Relaxed structures from a DFT study of these cases:
- a 2-atom Au cluster on bare θ-TaN(0001), ending in Ta
- a single Au adatom on bare θ-TaN(0001), ending in Ta
- a 3-atom Au cluster on bare θ-TaN(0001), ending in Ta
- a 4-atom Au cluster on bare θ-TaN(0001), ending in Ta
- a 5-atom Au cluster on bare θ-TaN(0001), ending in Ta
- a 6-atom Au cluster on bare θ-TaN(0001), ending in Ta

They can include metastable forms and reference structures, such as a clean host or a free molecule. Learned potentials proposed many of the starting structures, and made any amorphous part.

A slab (Au5N36Ta48, net moment 4 μB), relaxed in r2SCAN+rVV10 with the first 36 atoms held:
89
Lattice="10.1499 0 0 -5.0749 8.79 0 0 0 27.1" pbc="T T F"
Ta 0 0 2
Ta 5.075 0 2
Ta 2.537 1.465 2
Ta 7.612 1.465 2
Ta 0 2.93 2
Ta 5.075 2.93 2
Ta -2.538 4.395 2
Ta 2.537 4.395 2
Ta 0 5.86 2
Ta 5.075 5.86 2
Ta -2.538 7.325 2
Ta 2.537 7.325 2
N 3.383 0 3.44
N 8.458 0 3.44
N 0.846 1.465 3.44
N 5.921 1.465 3.44
N -1.692 2.93 3.44
N 3.383 2.93 3.44
N 0.846 4.395 3.44
N 5.921 4.395 3.44
N -1.692 5.86 3.44
N 3.383 5.86 3.44
N -4.229 7.325 3.44
N 0.846 7.325 3.44
Ta 0 0 4.88
Ta 5.075 0 4.88
Ta 2.537 1.465 4.88
Ta 7.612 1.465 4.88
Ta 0 2.93 4.88
Ta 5.075 2.93 4.88
Ta -2.538 4.395 4.88
Ta 2.537 4.395 4.88
Ta 0 5.86 4.88
Ta 5.075 5.86 4.88
Ta -2.538 7.325 4.88
Ta 2.537 7.325 4.88
N 3.384 0 6.321
N 8.457 0 6.327
N 0.843 1.467 6.324
N 5.922 1.464 6.323
N -1.692 2.93 6.327
N 3.384 2.93 6.321
N 0.844 4.394 6.326
N 5.922 4.396 6.322
N -1.692 5.859 6.326
N 3.384 5.861 6.322
N -4.23 7.327 6.323
N 0.845 7.323 6.323
Ta 10.146 0.002 7.77
Ta 2.538 1.467 7.761
Ta 7.613 1.462 7.773
Ta -0.003 2.931 7.776
Ta 5.077 2.93 7.762
Ta -2.536 4.396 7.771
Ta 2.538 4.394 7.764
Ta -0.003 5.855 7.772
Ta 5.076 5.863 7.765
Ta -2.537 7.328 7.764
Ta 2.537 7.324 7.769
Ta 0.001 8.788 7.765
N 3.388 0.015 9.174
N 0.852 1.465 9.181
N 5.909 1.461 9.18
N 3.396 2.925 9.173
N 8.446 2.926 9.208
N 0.856 4.388 9.205
N 5.914 4.4 9.176
N -1.699 5.872 9.203
N 3.393 5.857 9.176
N -4.231 7.335 9.176
N 0.841 7.319 9.177
N 3.378 8.776 9.205
Ta 5.071 0.004 10.649
Ta 2.549 1.46 10.636
Ta 5.069 2.934 10.639
Ta 2.579 4.391 10.634
Ta 7.554 4.399 10.648
Ta -2.554 7.368 10.639
Ta 7.569 1.47 10.654
Ta 0.031 2.889 10.667
Ta 0.025 5.903 10.652
Ta 5.068 5.862 10.653
Ta 2.52 7.279 10.657
Ta -5.028 8.78 10.657
Au -1.728 5.907 12.75
Au 3.403 8.774 12.731
Au 8.426 2.905 12.803
Au 0.917 4.41 12.759
Au -0.815 4.429 14.876

A slab (Au5N36Ta48), relaxed in RPBE with the first 36 atoms held:
89
Lattice="10.1499 0 0 -5.0749 8.79 0 0 0 27.1" pbc="T T F"
Ta 0 0 2
Ta 5.075 0 2
Ta 2.537 1.465 2
Ta 7.612 1.465 2
Ta 0 2.93 2
Ta 5.075 2.93 2
Ta -2.538 4.395 2
Ta 2.537 4.395 2
Ta 0 5.86 2
Ta 5.075 5.86 2
Ta -2.538 7.325 2
Ta 2.537 7.325 2
N 3.383 0 3.44
N 8.458 0 3.44
N 0.846 1.465 3.44
N 5.921 1.465 3.44
N -1.692 2.93 3.44
N 3.383 2.93 3.44
N 0.846 4.395 3.44
N 5.921 4.395 3.44
N -1.692 5.86 3.44
N 3.383 5.86 3.44
N -4.229 7.325 3.44
N 0.846 7.325 3.44
Ta 0 0 4.88
Ta 5.075 0 4.88
Ta 2.537 1.465 4.88
Ta 7.612 1.465 4.88
Ta 0 2.93 4.88
Ta 5.075 2.93 4.88
Ta -2.538 4.395 4.88
Ta 2.537 4.395 4.88
Ta 0 5.86 4.88
Ta 5.075 5.86 4.88
Ta -2.538 7.325 4.88
Ta 2.537 7.325 4.88
N 3.384 0 6.344
N 8.457 0 6.35
N 0.843 1.467 6.347
N 5.923 1.464 6.347
N 3.384 2.93 6.344
N 0.844 4.394 6.349
N 5.922 4.396 6.346
N -1.691 5.859 6.348
N 3.383 5.861 6.345
N -4.23 7.326 6.346
N 0.845 7.323 6.346
N -1.692 2.93 6.351
Ta 10.146 0.002 7.813
Ta 2.538 1.467 7.805
Ta 7.613 1.462 7.819
Ta -0.003 2.931 7.822
Ta 5.078 2.93 7.806
Ta -2.536 4.396 7.816
Ta 2.538 4.394 7.808
Ta -0.003 5.856 7.817
Ta 5.076 5.862 7.808
Ta -2.538 7.328 7.807
Ta 2.537 7.324 7.812
Ta 0.001 8.788 7.809
N 3.388 0.014 9.242
N 3.395 2.925 9.241
N 5.916 4.4 9.246
N 3.392 5.857 9.244
N -4.232 7.334 9.244
N 0.84 7.319 9.248
N 0.85 1.466 9.253
N 5.912 1.462 9.251
N 8.448 2.926 9.276
N 0.853 4.388 9.271
N -1.699 5.872 9.269
N 3.378 8.777 9.269
Ta 5.071 0.007 10.732
Ta 2.549 1.461 10.719
Ta 5.068 2.932 10.722
Ta 2.575 4.39 10.721
Ta 7.564 4.401 10.74
Ta 0.021 5.896 10.746
Ta 5.068 5.861 10.735
Ta 2.522 7.285 10.739
Ta -2.555 7.366 10.721
Ta -5.035 8.779 10.743
Ta 7.578 1.468 10.753
Ta 0.024 2.899 10.763
Au 0.945 4.414 12.925
Au -1.74 5.944 12.911
Au 3.406 8.726 12.897
Au 8.399 2.913 12.974
Au -0.812 4.463 15.122

A slab (Au6N36Ta48), relaxed in PBEsol with the first 36 atoms held:
90
Lattice="10.1499 0 0 -5.0749 8.79 0 0 0 27.1" pbc="T T F"
Ta 0 0 2
Ta 5.075 0 2
Ta 2.537 1.465 2
Ta 7.612 1.465 2
Ta 0 2.93 2
Ta 5.075 2.93 2
Ta -2.538 4.395 2
Ta 2.537 4.395 2
Ta 0 5.86 2
Ta 5.075 5.86 2
Ta -2.538 7.325 2
Ta 2.537 7.325 2
N 3.383 0 3.44
N 8.458 0 3.44
N 0.846 1.465 3.44
N 5.921 1.465 3.44
N -1.692 2.93 3.44
N 3.383 2.93 3.44
N 0.846 4.395 3.44
N 5.921 4.395 3.44
N -1.692 5.86 3.44
N 3.383 5.86 3.44
N -4.229 7.325 3.44
N 0.846 7.325 3.44
Ta 0 0 4.88
Ta 5.075 0 4.88
Ta 2.537 1.465 4.88
Ta 7.612 1.465 4.88
Ta 0 2.93 4.88
Ta 5.075 2.93 4.88
Ta -2.538 4.395 4.88
Ta 2.537 4.395 4.88
Ta 0 5.86 4.88
Ta 5.075 5.86 4.88
Ta -2.538 7.325 4.88
Ta 2.537 7.325 4.88
N 3.387 0 6.322
N 8.459 0 6.32
N 0.847 1.466 6.317
N 5.919 1.462 6.322
N 3.383 2.931 6.32
N 8.458 2.928 6.317
N 0.844 4.396 6.317
N 5.919 4.394 6.317
N -1.692 5.86 6.32
N 3.383 5.862 6.317
N -4.228 7.324 6.317
N 0.844 7.328 6.323
Ta 0.003 0 7.751
Ta 5.075 0 7.772
Ta 2.54 1.468 7.757
Ta 7.614 1.461 7.757
Ta 0 2.93 7.753
Ta 5.071 2.929 7.757
Ta 2.536 4.398 7.751
Ta 7.611 4.393 7.751
Ta -0.004 5.861 7.756
Ta 5.075 5.86 7.753
Ta -2.535 7.322 7.756
Ta 2.539 7.329 7.757
N 3.377 0 9.181
N 8.477 0 9.184
N 0.848 1.474 9.159
N 5.924 1.471 9.181
N -1.686 2.925 9.158
N 3.374 2.947 9.184
N 0.837 4.393 9.159
N 5.913 4.398 9.158
N -1.701 5.844 9.183
N 3.39 5.866 9.159
N 0.849 7.32 9.181
N 5.923 7.316 9.159
Ta 0.055 0 10.613
Ta 2.486 1.461 10.621
Ta 7.634 1.512 10.621
Ta 0 2.931 10.629
Ta 5.105 2.972 10.621
Ta 7.585 4.348 10.612
Ta 2.51 4.443 10.613
Ta 0.029 5.818 10.621
Ta 5.075 5.86 10.629
Ta -2.588 7.329 10.621
Ta 2.56 7.279 10.621
Ta 5.075 0 10.688
Au 8.452 0.002 12.686
Au 3.388 2.926 12.686
Au -1.689 5.865 12.686
Au 3.369 0 12.797
Au 5.926 1.474 12.799
Au 0.853 7.313 12.797

A slab (Au6N36Ta48), relaxed in PBEsol with the first 36 atoms held:
90
Lattice="10.1499 0 0 -5.0749 8.79 0 0 0 27.1" pbc="T T F"
Ta 0 0 2
Ta 5.075 0 2
Ta 2.537 1.465 2
Ta 7.612 1.465 2
Ta 0 2.93 2
Ta 5.075 2.93 2
Ta -2.538 4.395 2
Ta 2.537 4.395 2
Ta 0 5.86 2
Ta 5.075 5.86 2
Ta -2.538 7.325 2
Ta 2.537 7.325 2
N 3.383 0 3.44
N 8.458 0 3.44
N 0.846 1.465 3.44
N 5.921 1.465 3.44
N -1.692 2.93 3.44
N 3.383 2.93 3.44
N 0.846 4.395 3.44
N 5.921 4.395 3.44
N -1.692 5.86 3.44
N 3.383 5.86 3.44
N -4.229 7.325 3.44
N 0.846 7.325 3.44
Ta 0 0 4.88
Ta 5.075 0 4.88
Ta 2.537 1.465 4.88
Ta 7.612 1.465 4.88
Ta 0 2.93 4.88
Ta 5.075 2.93 4.88
Ta -2.538 4.395 4.88
Ta 2.537 4.395 4.88
Ta 0 5.86 4.88
Ta 5.075 5.86 4.88
Ta -2.538 7.325 4.88
Ta 2.537 7.325 4.88
N 3.383 0 6.321
N 8.458 -0.001 6.316
N 0.845 1.467 6.316
N 5.92 1.462 6.318
N 3.383 2.931 6.316
N 8.457 2.929 6.319
N 0.843 4.398 6.321
N 5.922 4.394 6.316
N -1.69 5.861 6.322
N 3.383 5.86 6.316
N -4.226 7.326 6.316
N 0.844 7.324 6.321
Ta 5.079 5.86 7.748
Ta 0.002 0.002 7.752
Ta 2.536 1.469 7.754
Ta 7.611 1.461 7.755
Ta -0.003 2.933 7.757
Ta 5.076 2.928 7.752
Ta 2.538 4.398 7.753
Ta 7.613 4.392 7.756
Ta -0.002 5.862 7.769
Ta -2.536 7.329 7.76
Ta 2.538 7.323 7.754
Ta -0.004 8.787 7.761
N 3.374 0.019 9.183
N 0.84 1.47 9.159
N 5.914 1.462 9.163
N 3.391 2.939 9.158
N 8.448 2.912 9.183
N 0.851 4.398 9.185
N 5.914 4.389 9.157
N -1.704 5.86 9.191
N 3.402 5.863 9.158
N 0.854 7.328 9.182
N 5.915 7.327 9.16
N 3.397 8.779 9.159
Ta 5.1 0.044 10.637
Ta 7.597 1.424 10.623
Ta 2.517 1.511 10.622
Ta 0.021 2.888 10.619
Ta 5.062 2.93 10.622
Ta 2.581 4.394 10.617
Ta 7.558 4.384 10.61
Ta 5.076 5.857 10.606
Ta -2.586 7.327 10.631
Ta 2.595 7.332 10.619
Ta 5.076 8.781 10.62
Ta 0.015 5.867 10.655
Au 3.377 0.02 12.707
Au 8.439 2.912 12.715
Au 0.919 4.372 12.74
Au 0.885 7.353 12.742
Au -1.754 5.883 12.774
Au -0.804 4.396 14.834

A slab (Au6N36Ta48), relaxed in PBEsol with the first 36 atoms held:
90
Lattice="10.1499 0 0 -5.0749 8.79 0 0 0 27.1" pbc="T T F"
Ta 0 0 2
Ta 5.075 0 2
Ta 2.537 1.465 2
Ta 7.612 1.465 2
Ta 0 2.93 2
Ta 5.075 2.93 2
Ta -2.538 4.395 2
Ta 2.537 4.395 2
Ta 0 5.86 2
Ta 5.075 5.86 2
Ta -2.538 7.325 2
Ta 2.537 7.325 2
N 3.383 0 3.44
N 8.458 0 3.44
N 0.846 1.465 3.44
N 5.921 1.465 3.44
N -1.692 2.93 3.44
N 3.383 2.93 3.44
N 0.846 4.395 3.44
N 5.921 4.395 3.44
N -1.692 5.86 3.44
N 3.383 5.86 3.44
N -4.229 7.325 3.44
N 0.846 7.325 3.44
Ta 0 0 4.88
Ta 5.075 0 4.88
Ta 2.537 1.465 4.88
Ta 7.612 1.465 4.88
Ta 0 2.93 4.88
Ta 5.075 2.93 4.88
Ta -2.538 4.395 4.88
Ta 2.537 4.395 4.88
Ta 0 5.86 4.88
Ta 5.075 5.86 4.88
Ta -2.538 7.325 4.88
Ta 2.537 7.325 4.88
N 3.386 0 6.32
N 8.458 0.002 6.321
N 0.846 1.464 6.317
N 5.922 1.463 6.322
N 3.385 2.93 6.315
N 8.457 2.927 6.321
N 0.843 4.395 6.316
N 5.92 4.394 6.316
N -1.692 5.859 6.317
N 3.382 5.863 6.315
N -4.229 7.328 6.316
N 0.845 7.325 6.321
Ta 2.536 4.398 7.747
Ta 5.073 5.864 7.748
Ta 0.002 0.003 7.758
Ta 2.542 1.465 7.753
Ta 7.613 1.464 7.767
Ta -0.002 2.928 7.755
Ta 5.076 2.931 7.755
Ta 7.61 4.391 7.754
Ta -0.003 5.858 7.758
Ta -2.536 7.326 7.753
Ta 2.536 7.328 7.759
Ta 0.001 8.788 7.766
N 3.385 0.001 9.177
N 0.861 1.47 9.164
N 5.916 1.468 9.188
N -1.692 2.933 9.183
N 3.383 2.943 9.155
N 0.848 4.389 9.156
N 5.91 4.406 9.16
N -1.704 5.854 9.158
N 3.384 5.857 9.156
N -4.225 7.324 9.158
N 0.841 7.311 9.19
N 3.397 8.785 9.187
Ta 2.523 1.501 10.618
Ta 7.611 1.473 10.64
Ta 0.055 2.941 10.622
Ta 5.044 2.977 10.623
Ta -2.557 4.448 10.618
Ta 2.543 4.387 10.603
Ta -0.023 5.806 10.631
Ta 5.075 5.865 10.606
Ta -2.567 7.297 10.622
Ta 2.562 7.274 10.62
Ta -5.031 8.779 10.632
Ta -0.019 8.787 10.649
Au 3.321 0.004 12.733
Au -1.667 2.968 12.699
Au 0.859 7.262 12.746
Au 3.407 8.78 12.736
Au 5.909 1.537 12.783
Au -0.001 8.765 14.831

A slab (Au6N36Ta48, net moment 4 μB), relaxed in r2SCAN+rVV10 with the first 36 atoms held:
90
Lattice="10.1499 0 0 -5.0749 8.79 0 0 0 27.1" pbc="T T F"
Ta 0 0 2
Ta 5.075 0 2
Ta 2.537 1.465 2
Ta 7.612 1.465 2
Ta 0 2.93 2
Ta 5.075 2.93 2
Ta -2.538 4.395 2
Ta 2.537 4.395 2
Ta 0 5.86 2
Ta 5.075 5.86 2
Ta -2.538 7.325 2
Ta 2.537 7.325 2
N 3.383 0 3.44
N 8.458 0 3.44
N 0.846 1.465 3.44
N 5.921 1.465 3.44
N -1.692 2.93 3.44
N 3.383 2.93 3.44
N 0.846 4.395 3.44
N 5.921 4.395 3.44
N -1.692 5.86 3.44
N 3.383 5.86 3.44
N -4.229 7.325 3.44
N 0.846 7.325 3.44
Ta 0 0 4.88
Ta 5.075 0 4.88
Ta 2.537 1.465 4.88
Ta 7.612 1.465 4.88
Ta 0 2.93 4.88
Ta 5.075 2.93 4.88
Ta -2.538 4.395 4.88
Ta 2.537 4.395 4.88
Ta 0 5.86 4.88
Ta 5.075 5.86 4.88
Ta -2.538 7.325 4.88
Ta 2.537 7.325 4.88
N 3.387 0 6.329
N 8.458 0 6.326
N 0.847 1.466 6.322
N 5.919 1.462 6.329
N 3.383 2.93 6.326
N 8.458 2.928 6.322
N 0.844 4.396 6.322
N 5.919 4.394 6.322
N -1.692 5.86 6.326
N 3.383 5.862 6.322
N -4.228 7.324 6.322
N 0.844 7.328 6.329
Ta 0.003 0 7.762
Ta 5.075 0 7.786
Ta 2.541 1.468 7.769
Ta 7.613 1.46 7.769
Ta 0 2.93 7.762
Ta 5.07 2.928 7.769
Ta 2.536 4.398 7.762
Ta 7.611 4.392 7.762
Ta -0.005 5.862 7.769
Ta 5.075 5.86 7.762
Ta -2.534 7.322 7.769
Ta 2.538 7.33 7.769
N 3.376 0 9.202
N 8.478 0 9.203
N 0.849 1.473 9.174
N 5.924 1.471 9.202
N -1.687 2.923 9.174
N 3.373 2.947 9.203
N 0.837 4.394 9.174
N 5.912 4.396 9.174
N -1.702 5.843 9.203
N 3.388 5.867 9.174
N 0.849 7.319 9.202
N 5.924 7.317 9.174
Ta 0.061 0 10.636
Ta 2.485 1.462 10.648
Ta 7.636 1.512 10.648
Ta 5.104 2.974 10.648
Ta 7.581 4.342 10.636
Ta 2.507 4.448 10.635
Ta 0.028 5.816 10.648
Ta -2.59 7.328 10.648
Ta 2.561 7.278 10.648
Ta 5.075 0 10.72
Ta 0 2.93 10.652
Ta 5.075 5.86 10.652
Au 8.482 0.001 12.726
Au 3.372 2.951 12.726
Au -1.704 5.839 12.726
Au 3.352 0 12.837
Au 5.935 1.49 12.838
Au 0.862 7.297 12.837

A slab (Au6N36Ta48), relaxed in RPBE with the first 36 atoms held:
90
Lattice="10.1499 0 0 -5.0749 8.79 0 0 0 27.1" pbc="T T F"
Ta 0 0 2
Ta 5.075 0 2
Ta 2.537 1.465 2
Ta 7.612 1.465 2
Ta 0 2.93 2
Ta 5.075 2.93 2
Ta -2.538 4.395 2
Ta 2.537 4.395 2
Ta 0 5.86 2
Ta 5.075 5.86 2
Ta -2.538 7.325 2
Ta 2.537 7.325 2
N 3.383 0 3.44
N 8.458 0 3.44
N 0.846 1.465 3.44
N 5.921 1.465 3.44
N -1.692 2.93 3.44
N 3.383 2.93 3.44
N 0.846 4.395 3.44
N 5.921 4.395 3.44
N -1.692 5.86 3.44
N 3.383 5.86 3.44
N -4.229 7.325 3.44
N 0.846 7.325 3.44
Ta 0 0 4.88
Ta 5.075 0 4.88
Ta 2.537 1.465 4.88
Ta 7.612 1.465 4.88
Ta 0 2.93 4.88
Ta 5.075 2.93 4.88
Ta -2.538 4.395 4.88
Ta 2.537 4.395 4.88
Ta 0 5.86 4.88
Ta 5.075 5.86 4.88
Ta -2.538 7.325 4.88
Ta 2.537 7.325 4.88
N 8.458 0 6.349
N 0.848 1.466 6.345
N 3.383 2.93 6.349
N 8.457 2.927 6.345
N 0.844 4.397 6.345
N 5.919 4.393 6.345
N -1.692 5.86 6.348
N 3.383 5.862 6.345
N -4.227 7.324 6.345
N 3.387 0 6.353
N 5.919 1.462 6.353
N 0.844 7.329 6.353
Ta 0.003 0 7.804
Ta 5.075 0 7.833
Ta 2.541 1.468 7.813
Ta 7.612 1.46 7.814
Ta 0 2.93 7.805
Ta 5.071 2.928 7.814
Ta 2.536 4.398 7.804
Ta 7.61 4.392 7.805
Ta -0.004 5.862 7.813
Ta 5.075 5.86 7.805
Ta -2.534 7.322 7.813
Ta 2.538 7.33 7.813
N 0.852 1.474 9.242
N 8.462 2.92 9.243
N 0.835 4.396 9.242
N 5.91 4.394 9.243
N 3.388 5.87 9.242
N -4.223 7.316 9.241
N 3.381 0 9.273
N 8.476 0 9.266
N 5.921 1.467 9.274
N 3.374 2.946 9.266
N -1.701 5.844 9.266
N 0.847 7.323 9.273
Ta 0.059 0 10.712
Ta 2.493 1.466 10.741
Ta 7.634 1.503 10.742
Ta -0.001 2.93 10.732
Ta 5.096 2.968 10.742
Ta 7.583 4.344 10.713
Ta 2.508 4.447 10.712
Ta 0.021 5.822 10.74
Ta 5.075 5.86 10.733
Ta -2.582 7.324 10.74
Ta 2.56 7.288 10.741
Ta -0.001 8.788 10.83
Au 8.538 0 12.889
Au 3.343 2.999 12.889
Au -1.726 5.802 12.887
Au 3.289 0.001 13
Au 5.955 1.525 13
Au 0.893 7.245 13

A slab (Au6N36Ta48, net moment 4 μB), relaxed in r2SCAN+rVV10 with the first 36 atoms held:
90
Lattice="10.1499 0 0 -5.0749 8.79 0 0 0 27.1" pbc="T T F"
Ta 0 0 2
Ta 5.075 0 2
Ta 2.537 1.465 2
Ta 7.612 1.465 2
Ta 0 2.93 2
Ta 5.075 2.93 2
Ta -2.538 4.395 2
Ta 2.537 4.395 2
Ta 0 5.86 2
Ta 5.075 5.86 2
Ta -2.538 7.325 2
Ta 2.537 7.325 2
N 3.383 0 3.44
N 8.458 0 3.44
N 0.846 1.465 3.44
N 5.921 1.465 3.44
N -1.692 2.93 3.44
N 3.383 2.93 3.44
N 0.846 4.395 3.44
N 5.921 4.395 3.44
N -1.692 5.86 3.44
N 3.383 5.86 3.44
N -4.229 7.325 3.44
N 0.846 7.325 3.44
Ta 0 0 4.88
Ta 5.075 0 4.88
Ta 2.537 1.465 4.88
Ta 7.612 1.465 4.88
Ta 0 2.93 4.88
Ta 5.075 2.93 4.88
Ta -2.538 4.395 4.88
Ta 2.537 4.395 4.88
Ta 0 5.86 4.88
Ta 5.075 5.86 4.88
Ta -2.538 7.325 4.88
Ta 2.537 7.325 4.88
N 3.383 0 6.326
N 8.458 -0.001 6.322
N 0.845 1.467 6.322
N 5.92 1.462 6.323
N 3.383 2.931 6.321
N 8.457 2.929 6.325
N 0.843 4.398 6.327
N 5.923 4.393 6.321
N -1.69 5.861 6.328
N 3.383 5.861 6.321
N -4.226 7.326 6.322
N 0.843 7.323 6.328
Ta 0.002 0.002 7.762
Ta 2.537 1.468 7.765
Ta 7.611 1.461 7.767
Ta -0.004 2.934 7.769
Ta 5.076 2.928 7.762
Ta -2.536 4.392 7.769
Ta 2.537 4.398 7.764
Ta -0.002 5.861 7.783
Ta 5.079 5.86 7.758
Ta -2.535 7.328 7.773
Ta 2.537 7.323 7.765
Ta -0.004 8.786 7.774
N 3.373 0.019 9.203
N 0.84 1.472 9.173
N 5.913 1.46 9.178
N 3.391 2.939 9.171
N 8.447 2.912 9.203
N 0.851 4.398 9.205
N 5.916 4.388 9.172
N -1.704 5.86 9.213
N 3.404 5.863 9.173
N 0.852 7.326 9.203
N 5.915 7.328 9.175
N 3.396 8.778 9.173
Ta 7.595 1.42 10.65
Ta 2.514 1.515 10.646
Ta 0.021 2.886 10.645
Ta 5.062 2.929 10.648
Ta 2.583 4.393 10.638
Ta 7.555 4.385 10.638
Ta 5.077 5.857 10.632
Ta 2.597 7.33 10.642
Ta 5.076 8.783 10.646
Ta 5.098 0.045 10.665
Ta 0.014 5.866 10.687
Ta -2.588 7.326 10.659
Au 3.364 0.042 12.749
Au 8.432 2.897 12.755
Au 0.939 4.356 12.777
Au -1.765 5.881 12.813
Au 0.904 7.368 12.782
Au -0.791 4.402 14.88

A slab (Au6N36Ta48), relaxed in RPBE with the first 36 atoms held:
90
Lattice="10.1499 0 0 -5.0749 8.79 0 0 0 27.1" pbc="T T F"
Ta 0 0 2
Ta 5.075 0 2
Ta 2.537 1.465 2
Ta 7.612 1.465 2
Ta 0 2.93 2
Ta 5.075 2.93 2
Ta -2.538 4.395 2
Ta 2.537 4.395 2
Ta 0 5.86 2
Ta 5.075 5.86 2
Ta -2.538 7.325 2
Ta 2.537 7.325 2
N 3.383 0 3.44
N 8.458 0 3.44
N 0.846 1.465 3.44
N 5.921 1.465 3.44
N -1.692 2.93 3.44
N 3.383 2.93 3.44
N 0.846 4.395 3.44
N 5.921 4.395 3.44
N -1.692 5.86 3.44
N 3.383 5.86 3.44
N -4.229 7.325 3.44
N 0.846 7.325 3.44
Ta 0 0 4.88
Ta 5.075 0 4.88
Ta 2.537 1.465 4.88
Ta 7.612 1.465 4.88
Ta 0 2.93 4.88
Ta 5.075 2.93 4.88
Ta -2.538 4.395 4.88
Ta 2.537 4.395 4.88
Ta 0 5.86 4.88
Ta 5.075 5.86 4.88
Ta -2.538 7.325 4.88
Ta 2.537 7.325 4.88
N 3.383 0 6.349
N 8.458 -0.001 6.344
N 0.845 1.467 6.345
N 5.919 1.462 6.346
N -1.692 2.93 6.348
N 3.383 2.931 6.344
N 5.923 4.394 6.345
N 3.383 5.86 6.343
N -4.226 7.326 6.346
N 0.843 4.398 6.351
N -1.69 5.861 6.352
N 0.843 7.323 6.351
Ta 0.002 0.002 7.806
Ta 2.536 1.468 7.808
Ta 7.611 1.461 7.81
Ta -0.004 2.934 7.814
Ta 5.076 2.928 7.806
Ta -2.536 4.392 7.815
Ta 2.537 4.398 7.808
Ta -0.002 5.861 7.83
Ta 5.079 5.86 7.802
Ta -2.535 7.328 7.819
Ta 2.538 7.323 7.807
Ta -0.004 8.787 7.819
N 0.839 1.471 9.244
N 5.912 1.46 9.248
N 3.39 2.939 9.24
N 5.917 4.389 9.244
N 3.402 5.862 9.24
N 5.918 7.327 9.246
N 3.395 8.78 9.239
N 3.374 0.017 9.268
N 8.448 2.914 9.268
N 0.849 4.399 9.274
N -1.701 5.861 9.285
N 0.85 7.326 9.27
Ta 7.595 1.424 10.732
Ta 2.516 1.507 10.727
Ta 0.018 2.893 10.738
Ta 5.064 2.931 10.73
Ta 2.578 4.394 10.725
Ta 7.566 4.386 10.731
Ta 5.071 5.857 10.714
Ta 2.591 7.328 10.72
Ta 5.074 8.781 10.728
Ta 5.094 0.037 10.76
Ta 0.014 5.87 10.796
Ta -2.58 7.326 10.756
Au 3.342 0.084 12.912
Au 8.415 2.86 12.914
Au 0.963 4.328 12.944
Au 0.987 7.413 12.946
Au -1.804 5.87 12.986
Au -0.799 4.358 15.123
